Relaxed structures: R-3m Al4C3(0001) on P63mc ZnO(11-20)

6 cells of Al4C3(0001) on 2 of ZnO(11-20), with [10-10] along [1-100]; the film is strained by +4.1% and −2.9% in the plane and +0.0% along its normal. The learned potential PET-MAD placed the film on the substrate, for up to three pairs of terminations. DFT then relaxed up to 6 Å on each side of the interface, with the rest of the substrate held and the rest of the film rigid, and the same atoms of each slab alone.

The interface (72 Al, 54 C, 56 O and 56 Zn atoms), relaxed in r2SCAN+rVV10:
238
Lattice="0 5.5981 0 -10.4037 0 0 0 0 60.48" pbc="T T F"
O -7.161 0.98 7.333
O -1.96 0.98 7.333
O -9.762 4.628 7.335
O -4.56 4.628 7.335
Zn -5.339 0.711 7.579
Zn -0.137 0.711 7.579
Zn -7.939 4.895 7.581
Zn -2.737 4.895 7.581
Zn -7.803 1.911 8.904
Zn -2.601 1.911 8.904
Zn -5.202 3.692 8.902
Zn 0 3.692 8.902
O -9.773 1.843 8.954
O -4.571 1.843 8.954
O -7.171 3.761 8.953
O -1.97 3.761 8.953
O -7.186 0.95 10.551
Zn -5.211 0.916 10.585
O -1.984 0.95 10.551
Zn -0.009 0.916 10.585
O -9.786 4.651 10.552
Zn -7.811 4.683 10.586
O -4.584 4.651 10.552
Zn -2.61 4.683 10.586
O -9.776 1.866 12.174
Zn -7.801 1.866 12.174
O -4.574 1.866 12.174
Zn -2.599 1.866 12.174
Zn -10.402 3.732 12.174
O -7.175 3.732 12.174
Zn -5.2 3.732 12.174
O -1.974 3.732 12.174
Zn -10.402 0.933 13.79
O -7.175 0.933 13.79
Zn -5.2 0.933 13.79
O -1.974 0.933 13.79
O -9.776 4.665 13.79
Zn -7.801 4.665 13.79
O -4.574 4.665 13.79
Zn -2.599 4.665 13.79
O -9.776 1.866 15.406
Zn -7.801 1.866 15.406
O -4.574 1.866 15.406
Zn -2.599 1.866 15.406
Zn -10.402 3.732 15.406
O -7.175 3.732 15.406
Zn -5.2 3.732 15.406
O -1.974 3.732 15.406
Zn -10.402 0.933 17.022
O -7.175 0.933 17.022
Zn -5.2 0.933 17.022
O -1.974 0.933 17.022
O -9.776 4.665 17.022
Zn -7.801 4.665 17.022
O -4.574 4.665 17.022
Zn -2.599 4.665 17.022
O -9.776 1.866 18.638
Zn -7.801 1.866 18.638
O -4.574 1.866 18.638
Zn -2.599 1.866 18.638
Zn -10.402 3.732 18.638
O -7.175 3.732 18.638
Zn -5.2 3.732 18.638
O -1.974 3.732 18.638
Zn -10.402 0.933 20.254
O -7.175 0.933 20.254
Zn -5.2 0.933 20.254
O -1.974 0.933 20.254
O -9.776 4.665 20.254
Zn -7.801 4.665 20.254
O -4.574 4.665 20.254
Zn -2.599 4.665 20.254
O -9.776 1.866 21.87
Zn -7.801 1.866 21.87
O -4.574 1.866 21.87
Zn -2.599 1.866 21.87
Zn -10.402 3.732 21.87
O -7.175 3.732 21.87
Zn -5.2 3.732 21.87
O -1.974 3.732 21.87
Zn -5.202 0.917 23.467
O -1.988 0.92 23.47
Zn -0.016 0.931 23.478
O -7.178 0.97 23.516
O -9.78 4.664 23.5
Zn -7.811 4.698 23.477
O -4.58 4.655 23.469
Zn -2.604 4.66 23.461
Zn -5.272 3.691 25.042
O -1.905 3.667 25.002
O -9.744 1.845 25.075
O -4.626 1.84 25.098
Zn -7.783 1.937 25.124
Zn -2.649 1.857 25.079
Zn -10.34 3.713 25.133
O -7.237 3.837 25.152
Zn -2.595 4.676 26.497
O -1.87 0.866 26.58
O -4.534 4.658 26.554
Zn -5.356 0.835 26.673
Zn -10.3 0.876 26.672
Zn -7.743 4.8 26.843
O -7.313 1.135 26.881
O -9.754 4.576 26.857
O -4.427 1.593 28.148
Zn -4.67 3.541 28.144
O -2.293 3.625 28.14
O -6.685 3.91 28.219
Zn -2.458 1.496 28.298
O -9.982 1.882 28.297
Zn -0.313 3.727 28.344
Zn -7.955 2.369 28.379
Al -2.527 4.198 29.915
Al -4.402 1.422 29.972
Al -0.44 1.464 29.993
Al -6.22 4.244 30.029
C -2.425 0.601 30.194
C -4.345 3.401 30.344
C -0.75 3.372 30.469
C -5.991 0.485 30.577
C -7.792 3.219 30.604
Al -9.418 4.227 30.598
C -9.386 0.486 30.727
Al -7.686 1.306 30.705
Al -2.456 0.538 32.191
Al -4.291 3.319 32.274
Al -0.861 3.297 32.394
Al -5.828 0.439 32.453
Al -7.664 3.317 32.518
Al -9.518 0.532 32.587
C -2.514 4.288 33.329
C -4.207 1.47 33.355
C -0.827 1.482 33.408
C -5.957 4.251 33.444
C -7.706 1.489 33.467
C -9.454 4.273 33.456
Al -5.949 2.428 34.407
Al -2.54 2.393 34.37
Al -9.455 2.488 34.424
Al -4.165 5.209 34.383
Al -0.851 5.228 34.399
Al -7.682 5.264 34.418
C -9.443 2.406 36.314
C -5.975 2.406 36.314
C -2.507 2.406 36.314
C -7.709 5.205 36.314
C -4.242 5.205 36.314
C -0.774 5.205 36.314
Al -7.71 1.53 36.649
Al -4.242 1.53 36.649
Al -0.774 1.53 36.649
Al -9.444 4.329 36.649
Al -5.976 4.329 36.649
Al -2.508 4.329 36.649
Al -9.444 2.39 38.463
Al -5.976 2.39 38.463
Al -2.508 2.39 38.463
Al -7.71 5.189 38.463
Al -4.242 5.189 38.463
Al -0.774 5.189 38.463
C -7.709 1.514 38.798
C -4.241 1.514 38.798
C -0.773 1.514 38.798
C -9.443 4.313 38.798
C -5.975 4.313 38.798
C -2.507 4.313 38.798
Al -7.71 1.47 40.713
Al -4.242 1.47 40.713
Al -0.774 1.47 40.713
Al -9.444 4.269 40.713
Al -5.976 4.269 40.713
Al -2.508 4.269 40.713
C -9.444 2.426 41.705
C -5.976 2.426 41.705
C -2.509 2.426 41.705
C -7.71 5.226 41.705
C -4.243 5.226 41.705
C -0.775 5.226 41.705
Al -9.444 0.584 42.696
Al -5.976 0.584 42.696
Al -2.508 0.584 42.696
Al -7.71 3.383 42.696
Al -4.242 3.383 42.696
Al -0.774 3.383 42.696
C -9.443 0.54 44.61
C -5.975 0.54 44.61
C -2.507 0.54 44.61
C -7.709 3.339 44.61
C -4.242 3.339 44.61
C -0.774 3.339 44.61
Al -9.444 2.463 44.945
Al -5.976 2.463 44.945
Al -2.508 2.463 44.945
Al -7.71 5.262 44.945
Al -4.242 5.262 44.945
Al -0.774 5.262 44.945
Al -9.444 0.524 46.759
Al -5.976 0.524 46.759
Al -2.508 0.524 46.759
Al -7.71 3.323 46.759
Al -4.242 3.323 46.759
Al -0.774 3.323 46.759
C -9.443 2.447 47.095
C -5.975 2.447 47.095
C -2.507 2.447 47.095
C -7.709 5.246 47.095
C -4.241 5.246 47.095
C -0.773 5.246 47.095
Al -9.443 2.422 49.006
Al -5.975 2.422 49.006
Al -2.507 2.422 49.006
Al -7.709 5.221 49.006
Al -4.242 5.221 49.006
Al -0.774 5.221 49.006
C -9.446 0.587 49.986
C -5.978 0.587 49.986
C -2.51 0.587 49.986
C -7.712 3.385 49.986
C -4.245 3.385 49.986
C -0.777 3.385 49.986
Al -7.709 1.552 50.992
Al -4.241 1.552 50.992
Al -0.773 1.552 50.992
Al -9.443 4.351 50.992
Al -5.975 4.351 50.992
Al -2.507 4.351 50.992
C -7.712 1.525 52.934
C -4.244 1.525 52.934
C -0.776 1.525 52.934
C -9.446 4.324 52.934
C -5.978 4.324 52.934
C -2.51 4.324 52.934
Al -9.446 0.647 53.159
Al -5.978 0.647 53.159
Al -2.51 0.647 53.159
Al -7.712 3.446 53.159
Al -4.244 3.446 53.159
Al -0.776 3.446 53.159

The strained slab of R-3m Al4C3(0001) alone (72 Al and 54 C atoms), relaxed in r2SCAN+rVV10:
126
Lattice="0 5.5981 0 -10.4037 0 0 0 0 36" pbc="T T F"
Al -7.722 1.427 6.555
Al -4.253 1.427 6.555
Al -0.785 1.426 6.555
Al -9.455 4.225 6.555
Al -5.987 4.226 6.555
Al -2.519 4.226 6.555
C -9.455 0.546 6.77
C -5.987 0.547 6.77
C -2.519 0.547 6.77
C -7.721 3.346 6.77
C -4.253 3.346 6.77
C -0.786 3.345 6.77
Al -9.456 0.511 8.708
Al -5.988 0.511 8.707
Al -2.52 0.511 8.708
Al -7.722 3.311 8.708
Al -4.254 3.311 8.707
Al -0.786 3.31 8.708
C -7.722 1.476 9.709
C -4.254 1.476 9.709
C -0.786 1.476 9.709
C -9.456 4.275 9.709
C -5.988 4.275 9.709
C -2.52 4.275 9.709
Al -9.456 2.441 10.7
Al -5.988 2.442 10.7
Al -2.52 2.441 10.7
Al -7.722 5.24 10.7
Al -4.254 5.24 10.7
Al -0.787 5.24 10.7
C -9.457 2.416 12.612
C -5.989 2.416 12.612
C -2.521 2.416 12.612
C -7.723 5.215 12.612
C -4.255 5.215 12.612
C -0.787 5.215 12.612
Al -7.723 1.54 12.947
Al -4.255 1.54 12.947
Al -0.787 1.54 12.947
Al -9.457 4.339 12.947
Al -5.989 4.339 12.947
Al -2.521 4.339 12.947
Al -9.457 2.4 14.761
Al -5.989 2.4 14.761
Al -2.521 2.4 14.761
Al -7.723 5.199 14.761
Al -4.255 5.199 14.761
Al -0.787 5.199 14.761
C -7.722 1.524 15.097
C -4.255 1.524 15.097
C -0.787 1.524 15.097
C -9.456 4.323 15.097
C -5.989 4.323 15.097
C -2.521 4.323 15.097
Al -7.723 1.479 17.011
Al -4.255 1.479 17.011
Al -0.787 1.479 17.011
Al -9.457 4.278 17.011
Al -5.989 4.278 17.011
Al -2.521 4.278 17.011
C -9.458 2.436 18.003
C -5.99 2.436 18.003
C -2.522 2.436 18.003
C -7.724 5.235 18.003
C -4.256 5.235 18.003
C -0.788 5.235 18.003
Al -9.457 0.594 18.994
Al -5.989 0.594 18.994
Al -2.521 0.594 18.994
Al -7.723 3.393 18.994
Al -4.255 3.393 18.994
Al -0.787 3.393 18.994
C -9.457 0.55 20.909
C -5.989 0.55 20.909
C -2.521 0.55 20.909
C -7.723 3.349 20.909
C -4.255 3.349 20.909
C -0.787 3.349 20.909
Al -9.457 2.473 21.244
Al -5.989 2.473 21.244
Al -2.521 2.473 21.244
Al -7.723 5.272 21.244
Al -4.255 5.272 21.244
Al -0.787 5.272 21.244
Al -9.457 0.534 23.058
Al -5.989 0.534 23.058
Al -2.521 0.534 23.058
Al -7.723 3.333 23.058
Al -4.255 3.333 23.058
Al -0.787 3.333 23.058
C -9.456 2.457 23.393
C -5.989 2.457 23.393
C -2.521 2.457 23.393
C -7.722 5.256 23.393
C -4.255 5.256 23.393
C -0.787 5.256 23.393
Al -9.457 2.432 25.304
Al -5.989 2.432 25.304
Al -2.521 2.432 25.304
Al -7.723 5.231 25.304
Al -4.255 5.231 25.304
Al -0.787 5.231 25.304
C -9.46 0.596 26.285
C -5.992 0.596 26.285
C -2.524 0.596 26.285
C -7.726 3.395 26.285
C -4.258 3.395 26.285
C -0.79 3.395 26.285
Al -7.722 1.562 27.291
Al -4.254 1.562 27.291
Al -0.786 1.562 27.291
Al -9.456 4.361 27.291
Al -5.988 4.361 27.291
Al -2.52 4.361 27.291
C -7.725 1.535 29.232
C -4.257 1.535 29.232
C -0.789 1.535 29.232
C -9.459 4.334 29.232
C -5.991 4.334 29.232
C -2.523 4.334 29.232
Al -9.46 0.657 29.458
Al -5.992 0.657 29.458
Al -2.524 0.657 29.458
Al -7.726 3.456 29.458
Al -4.258 3.456 29.458
Al -0.79 3.456 29.458
